Relaxed crystal structures

TcOs3 (P63/mmc), relaxed in r2SCAN:
{"group": "P6_3/mmc", "cell": {"a": 5.478, "c": 4.32}, "sites": [["Tc", "2c", "1/3", "2/3", 0.25], ["Os", "6h", 0.8329, 0.6658, 0.25]]}

Tc3Pt (P63/mmc), relaxed in r2SCAN:
{"group": "P6_3/mmc", "cell": {"a": 5.514, "c": 4.36}, "sites": [["Tc", "6h", 0.8423, 0.6846, 0.25], ["Pt", "2c", "1/3", "2/3", 0.25]]}

TcIr3 (P63/mmc), relaxed in r2SCAN:
{"group": "P6_3/mmc", "cell": {"a": 5.475, "c": 4.355}, "sites": [["Tc", "2c", "1/3", "2/3", 0.25], ["Ir", "6h", 0.8332, 0.6664, 0.25]]}

Tc3Ir (P63/mmc), relaxed in r2SCAN:
{"group": "P6_3/mmc", "cell": {"a": 5.492, "c": 4.331}, "sites": [["Tc", "6h", 0.8388, 0.6776, 0.25], ["Ir", "2c", "1/3", "2/3", 0.25]]}

TcRh3 (P63/mmc), relaxed in r2SCAN:
{"group": "P6_3/mmc", "cell": {"a": 5.433, "c": 4.31}, "sites": [["Tc", "2c", "1/3", "2/3", 0.25], ["Rh", "6h", 0.832, 0.664, 0.25]]}

Tc3Ru (P63/mmc), relaxed in r2SCAN:
{"group": "P6_3/mmc", "cell": {"a": 5.467, "c": 4.329}, "sites": [["Tc", "6h", 0.8352, 0.6704, 0.25], ["Ru", "2c", "1/3", "2/3", 0.25]]}

ReTc3 (P63/mmc), relaxed in r2SCAN:
{"group": "P6_3/mmc", "cell": {"a": 5.482, "c": 4.402}, "sites": [["Re", "2c", "1/3", "2/3", 0.25], ["Tc", "6h", 0.8328, 0.6656, 0.25]]}
